Relaxed structures from a DFT study of a vacancy of O in HfO2 (Pca21)

They can include metastable forms and reference structures, such as a clean host or a free molecule. Learned potentials proposed many of the starting structures, and made any amorphous part.

A periodic cell (Hf48O95, charge +1, net moment 1 μB), relaxed in HSE06:
143
Lattice="-5.2461 -10.0602 5.0588 -5.2461 5.0301 -10.1176 5.2461 -5.0301 -10.1176" pbc="T T T"
Hf -0.164 -1.177 -17.702
O -1.393 -4.848 -16.431
O -1.386 0.191 -16.441
O -3.31 -2.868 -15.871
O -0.693 -2.168 -15.893
Hf -2.459 -6.205 -15.175
Hf 0.165 -3.872 -15.173
Hf -2.446 -1.168 -15.165
O -3.848 -5.225 -13.909
O -1.224 -4.836 -13.907
O -3.842 -0.192 -13.906
O -1.22 0.193 -13.91
O -4.538 -7.895 -13.358
O -1.924 -7.192 -13.379
O -4.547 -2.868 -13.357
O 0.712 -2.855 -13.376
O -1.921 -2.17 -13.358
Hf -2.839 -8.854 -12.668
Hf -0.176 -6.2 -12.654
Hf -5.427 -6.192 -12.647
Hf -2.799 -3.861 -12.641
Hf 2.443 -3.864 -12.64
Hf -0.18 -1.181 -12.642
Hf -2.8 1.17 -12.64
O -3.981 -10.266 -11.383
O -4.03 -5.234 -11.376
O 1.209 -5.225 -11.378
O -1.409 -4.864 -11.375
O 3.843 -4.831 -11.383
O -4.051 -0.182 -11.38
O -1.413 0.182 -11.382
O -0.741 -7.275 -10.895
O -3.303 -7.928 -10.833
O -5.944 -7.199 -10.835
O -3.333 -2.869 -10.833
O 1.919 -2.868 -10.831
O -5.962 -2.179 -10.824
O -0.707 -2.177 -10.835
O -3.328 2.169 -10.83
Hf -2.514 -11.292 -10.088
Hf -5.078 -8.891 -10.115
Hf -2.458 -6.207 -10.11
Hf 2.814 -6.179 -10.105
Hf -5.073 -3.864 -10.106
Hf 0.171 -3.857 -10.107
Hf -2.456 -1.184 -10.111
Hf -5.086 1.174 -10.108
Hf 0.245 -8.798 -10.029
O -1.223 -9.882 -8.993
O -1.216 -4.849 -8.852
O 4.038 -4.834 -8.851
O -3.838 -0.198 -8.856
O -1.213 0.178 -8.855
O -3.858 -10.247 -8.847
O -3.834 -5.228 -8.844
O 1.412 -5.218 -8.845
O -6.46 -4.841 -8.827
O -6.448 0.184 -8.84
O -1.924 -12.225 -8.289
O -4.542 -7.88 -8.316
O 0.739 -7.87 -8.262
O -7.168 -7.196 -8.293
O -1.885 -7.217 -8.325
O 3.348 -7.197 -8.303
O -4.538 -2.868 -8.307
O 0.706 -2.867 -8.297
O -7.164 -2.178 -8.307
O -1.918 -2.172 -8.3
O -4.529 2.169 -8.309
Hf -0.167 -11.22 -7.613
Hf -2.804 -8.877 -7.603
Hf 2.491 -8.884 -7.555
Hf -5.418 -6.206 -7.563
Hf -0.17 -6.173 -7.562
Hf -8.038 -3.865 -7.567
Hf -2.8 -3.856 -7.575
Hf 2.459 -3.848 -7.58
Hf -5.408 -1.188 -7.581
Hf -0.166 -1.177 -7.581
Hf -2.794 1.149 -7.594
O -1.398 -9.864 -6.381
O -4.026 -10.258 -6.331
O 1.22 -10.249 -6.327
O -9.282 -5.218 -6.331
O -4.036 -5.216 -6.31
O 1.227 -5.213 -6.313
O -6.662 -4.844 -6.262
O -1.406 -4.841 -6.319
O -4.025 -0.209 -6.326
O -1.397 0.203 -6.321
O -0.696 -12.217 -5.793
O -3.33 -7.893 -5.799
O -5.949 -7.203 -5.759
O -0.7 -7.193 -5.771
O -8.581 -2.864 -5.771
O -3.338 -2.869 -5.766
O 1.922 -2.855 -5.774
O -5.958 -2.18 -5.776
O -0.707 -2.166 -5.772
O -3.33 2.126 -5.774
Hf 0.161 -13.916 -5.074
Hf -2.445 -11.233 -5.08
Hf -5.077 -8.91 -5.072
Hf 0.178 -8.883 -5.061
Hf -2.454 -6.209 -5.051
Hf -2.452 -1.177 -5.053
Hf -7.708 -6.228 -5.03
Hf -5.079 -3.855 -5.026
Hf 0.17 -3.854 -5.043
O -3.835 -10.26 -3.803
O -1.221 -9.869 -3.816
O -9.093 -5.213 -3.802
O -3.838 -5.233 -3.781
O -1.22 -4.839 -3.784
O -3.846 -0.189 -3.794
O -1.22 0.198 -3.794
O -6.461 -4.82 -3.645
O -1.91 -12.228 -3.26
O -4.537 -7.913 -3.272
O -1.924 -7.208 -3.252
O 0.71 -2.854 -3.25
O -4.529 -2.843 -3.259
O -7.157 -7.218 -3.245
O -1.92 -2.168 -3.244
Hf -2.789 -8.903 -2.537
Hf -5.387 -6.268 -2.533
Hf -0.183 -6.211 -2.52
Hf -2.809 -3.849 -2.52
Hf -0.173 -1.173 -2.531
O -4.029 -10.236 -1.264
O -1.409 -9.871 -1.262
O -4.162 -5.137 -1.259
O -1.457 -4.862 -1.253
O -3.371 -7.845 -0.765
O -5.981 -7.131 -0.715
O -3.299 -2.833 -0.704
O -0.697 -2.166 -0.721
Hf -2.451 -11.238 0.016
Hf -5.081 -8.876 0
Hf -2.456 -6.218 0.027
O -3.844 -10.229 1.255
O -3.812 -5.198 1.282
O -4.53 -7.873 1.795

A periodic cell (Hf48O95), relaxed in HSE06:
143
Lattice="-5.2461 -10.0602 5.0588 -5.2461 5.0301 -10.1176 5.2461 -5.0301 -10.1176" pbc="T T T"
Hf -0.169 -1.175 -17.703
O -1.402 -4.843 -16.438
O -1.4 0.19 -16.442
O -0.701 -2.166 -15.892
Hf -2.452 -6.206 -15.169
Hf 0.175 -3.857 -15.173
Hf -2.45 -1.172 -15.17
O -3.841 -5.222 -13.911
O -1.217 -4.839 -13.911
O -3.84 -0.191 -13.91
O -1.218 0.192 -13.912
O -1.918 -7.2 -13.363
O -4.544 -2.867 -13.361
O 0.702 -2.863 -13.362
O -1.92 -2.168 -13.361
O -4.538 -7.905 -13.341
Hf -2.765 -8.911 -12.627
Hf -5.416 -6.209 -12.648
Hf -0.174 -6.201 -12.649
Hf -2.794 -3.859 -12.643
Hf 2.455 -3.846 -12.644
Hf -0.169 -1.173 -12.645
Hf -2.796 1.171 -12.644
O -4.016 -10.254 -11.381
O -4.027 -5.231 -11.38
O 1.213 -5.221 -11.38
O -1.407 -4.849 -11.379
O 3.841 -4.836 -11.382
O -4.038 -0.187 -11.382
O -1.41 0.188 -11.382
O -0.719 -7.229 -10.862
O -3.298 -7.922 -10.81
O -5.943 -7.197 -10.83
O -3.329 -2.867 -10.834
O 1.92 -2.863 -10.829
O -5.952 -2.172 -10.828
O -0.704 -2.172 -10.834
O -3.33 2.17 -10.836
Hf -2.465 -11.221 -10.156
Hf -5.073 -8.889 -10.114
Hf 0.189 -8.867 -10.101
Hf -2.454 -6.208 -10.111
Hf 2.799 -6.195 -10.115
Hf -5.075 -3.863 -10.113
Hf 0.172 -3.859 -10.113
Hf -2.451 -1.178 -10.114
Hf -5.082 1.172 -10.113
O -3.849 -10.248 -8.853
O -1.228 -9.87 -8.927
O -3.838 -5.223 -8.851
O -1.214 -4.848 -8.853
O 4.034 -4.842 -8.852
O -3.84 -0.194 -8.855
O -1.215 0.176 -8.854
O 1.41 -5.221 -8.85
O -6.461 -4.84 -8.84
O -6.46 0.186 -8.85
O -1.914 -12.223 -8.292
O -4.545 -7.887 -8.304
O 0.705 -7.893 -8.285
O -7.167 -7.196 -8.298
O -1.912 -7.201 -8.302
O 3.332 -7.2 -8.303
O -4.54 -2.865 -8.306
O 0.704 -2.866 -8.3
O -7.164 -2.172 -8.304
O -1.918 -2.174 -8.304
O -4.542 2.167 -8.31
Hf -0.179 -11.231 -7.606
Hf -2.802 -8.887 -7.598
Hf 2.458 -8.889 -7.576
Hf -5.418 -6.204 -7.574
Hf -0.17 -6.199 -7.574
Hf -8.04 -3.859 -7.574
Hf -2.795 -3.859 -7.582
Hf 2.454 -3.855 -7.584
Hf -5.415 -1.179 -7.583
Hf -0.168 -1.176 -7.583
Hf -2.798 1.165 -7.588
O -1.404 -9.867 -6.355
O 1.216 -10.252 -6.326
O -4.029 -10.249 -6.323
O -9.278 -5.217 -6.32
O -4.032 -5.218 -6.32
O 1.22 -5.217 -6.319
O -6.655 -4.841 -6.291
O -1.408 -4.841 -6.32
O -4.028 -0.199 -6.324
O -1.403 0.195 -6.322
O -0.696 -12.221 -5.774
O -3.327 -7.893 -5.778
O 1.924 -7.895 -5.768
O -5.949 -7.198 -5.768
O -0.701 -7.196 -5.766
O -8.572 -2.863 -5.77
O -3.33 -2.864 -5.773
O 1.922 -2.86 -5.773
O -5.95 -2.173 -5.775
O -0.705 -2.168 -5.775
O -3.33 2.157 -5.786
Hf -2.447 -11.231 -5.066
Hf 0.173 -8.89 -5.06
Hf -2.455 -6.206 -5.051
Hf 0.171 -3.856 -5.051
Hf -2.451 -1.173 -5.053
Hf 0.176 -13.909 -5.046
Hf -5.075 -8.888 -5.049
Hf -7.705 -6.216 -5.045
Hf -5.071 -3.856 -5.042
O -3.836 -10.258 -3.796
O -1.217 -9.872 -3.806
O -9.079 -5.223 -3.789
O -3.837 -5.219 -3.792
O -1.214 -4.841 -3.79
O -3.836 -0.184 -3.796
O -1.213 0.191 -3.795
O -6.461 -4.821 -3.719
O -1.916 -12.23 -3.25
O -7.162 -7.218 -3.261
O -4.53 -2.848 -3.255
O -4.55 -7.909 -3.235
O -1.923 -7.2 -3.243
O 0.707 -2.859 -3.248
O -1.915 -2.169 -3.247
Hf -2.798 -8.89 -2.529
Hf -5.435 -6.206 -2.503
Hf -0.175 -6.209 -2.524
Hf -2.798 -3.853 -2.526
Hf -0.17 -1.17 -2.524
O -4.03 -10.248 -1.261
O -1.407 -9.872 -1.263
O -4.079 -5.19 -1.265
O -1.426 -4.851 -1.261
O -3.337 -7.881 -0.724
O -5.957 -7.171 -0.699
O -3.316 -2.851 -0.716
O -0.702 -2.169 -0.719
Hf -2.45 -11.234 0.008
Hf -5.077 -8.883 0.004
Hf -2.454 -6.21 0.013
O -3.838 -10.244 1.265
O -3.834 -5.218 1.267
O -4.534 -7.889 1.811

A periodic cell (Hf48O95, charge -1, net moment 1 μB), relaxed in HSE06:
143
Lattice="-5.2461 -10.0602 5.0588 -5.2461 5.0301 -10.1176 5.2461 -5.0301 -10.1176" pbc="T T T"
Hf -0.185 -1.185 -17.677
O -1.406 -4.84 -16.441
O -1.409 0.227 -16.429
O -0.715 -2.151 -15.871
Hf -2.451 -6.201 -15.174
Hf 0.164 -3.844 -15.187
Hf -2.517 -1.086 -15.109
O -3.834 -5.225 -13.908
O -1.218 -4.828 -13.915
O -1.188 0.166 -13.89
O -4.535 -7.889 -13.363
O -1.914 -7.197 -13.366
O 0.699 -2.869 -13.368
O -4.558 -2.887 -13.336
O -1.96 -2.13 -13.307
Hf -0.169 -6.199 -12.653
Hf 2.455 -3.865 -12.652
Hf -2.784 1.134 -12.716
Hf -2.793 -8.889 -12.646
Hf -5.41 -6.195 -12.648
Hf -2.797 -3.848 -12.636
Hf -0.161 -1.183 -12.633
O -4.008 -0.199 -11.452
O -4.03 -10.246 -11.38
O -1.407 -9.869 -11.382
O -4.027 -5.22 -11.378
O 1.222 -5.228 -11.384
O -1.403 -4.846 -11.389
O 3.84 -4.843 -11.381
O -1.384 0.185 -11.374
O -3.327 -7.893 -10.835
O -5.94 -7.187 -10.837
O -0.702 -7.199 -10.841
O -3.315 -2.874 -10.808
O 1.924 -2.865 -10.849
O -5.937 -2.156 -10.792
O -0.697 -2.179 -10.831
O -3.336 2.168 -10.817
Hf -2.452 -11.231 -10.115
Hf -5.08 -8.885 -10.116
Hf 0.175 -8.881 -10.109
Hf -2.451 -6.203 -10.117
Hf 2.798 -6.206 -10.108
Hf 0.177 -3.865 -10.12
Hf -5.069 -3.849 -10.104
Hf -2.435 -1.171 -10.125
Hf -5.056 1.169 -10.14
O -3.828 -10.247 -8.852
O -1.211 -9.874 -8.854
O -1.213 -4.843 -8.862
O -3.836 -0.192 -8.882
O -6.454 0.197 -8.852
O -3.835 -5.223 -8.847
O 1.407 -5.223 -8.84
O -6.461 -4.825 -8.848
O 4.037 -4.849 -8.849
O -1.207 0.176 -8.838
O -1.917 -12.233 -8.31
O -4.54 -7.892 -8.305
O 0.7 -7.889 -8.301
O -7.155 -7.196 -8.333
O -1.914 -7.204 -8.316
O 3.322 -7.194 -8.298
O -4.543 -2.865 -8.288
O 0.706 -2.861 -8.343
O -7.173 -2.16 -8.286
O -1.918 -2.169 -8.293
O -4.548 2.162 -8.296
Hf -0.167 -11.231 -7.584
Hf -2.791 -8.884 -7.582
Hf 2.447 -8.868 -7.563
Hf -5.425 -6.208 -7.585
Hf -0.178 -6.195 -7.572
Hf -8.04 -3.859 -7.582
Hf -2.784 -3.861 -7.576
Hf 2.456 -3.842 -7.588
Hf -5.417 -1.169 -7.591
Hf -2.793 1.163 -7.591
Hf -0.161 -1.206 -7.547
O -4.021 -10.255 -6.322
O 1.217 -10.252 -6.318
O -1.404 -9.877 -6.328
O -9.281 -5.216 -6.321
O -4.041 -5.218 -6.321
O 1.228 -5.238 -6.287
O -1.417 -4.873 -6.34
O -6.661 -4.846 -6.321
O -4.03 -0.188 -6.338
O -1.413 0.193 -6.315
O 1.891 -2.753 -5.901
O -0.698 -12.233 -5.784
O -3.336 -7.891 -5.782
O 1.909 -7.883 -5.76
O -5.95 -7.199 -5.772
O -0.724 -7.217 -5.787
O -8.57 -2.864 -5.769
O -3.326 -2.87 -5.765
O -5.948 -2.165 -5.773
O -3.327 2.172 -5.779
O -0.694 -2.168 -5.746
Hf -2.447 -11.234 -5.059
Hf -5.081 -8.898 -5.054
Hf 0.182 -8.875 -5.052
Hf -7.706 -6.222 -5.054
Hf -2.455 -6.197 -5.065
Hf -5.081 -3.858 -5.056
Hf -2.434 -1.19 -5.055
Hf 0.171 -13.92 -5.047
Hf 0.282 -3.895 -4.967
O -3.829 -10.251 -3.793
O -1.215 -9.873 -3.798
O -9.082 -5.22 -3.79
O -3.845 -5.221 -3.794
O -6.461 -4.84 -3.79
O -1.231 -4.831 -3.792
O -3.84 -0.191 -3.802
O -1.212 0.19 -3.788
O -1.896 -12.239 -3.274
O -1.93 -7.201 -3.257
O -4.547 -7.89 -3.247
O -7.164 -7.201 -3.239
O -4.541 -2.862 -3.245
O 0.707 -2.891 -3.198
O -1.922 -2.159 -3.224
Hf -0.19 -6.201 -2.551
Hf -2.8 -8.884 -2.529
Hf -5.414 -6.201 -2.527
Hf -2.793 -3.859 -2.528
Hf -0.171 -1.176 -2.518
O -4.04 -10.204 -1.267
O -1.405 -9.863 -1.269
O -4.029 -5.214 -1.263
O -1.401 -4.834 -1.264
O -3.323 -7.876 -0.712
O -5.948 -7.192 -0.715
O -3.324 -2.863 -0.709
O -0.706 -2.166 -0.707
Hf -2.446 -11.223 -0.007
Hf -5.078 -8.879 0.006
Hf -2.442 -6.194 0.013
O -3.841 -10.259 1.266
O -3.835 -5.213 1.273
O -4.539 -7.893 1.816
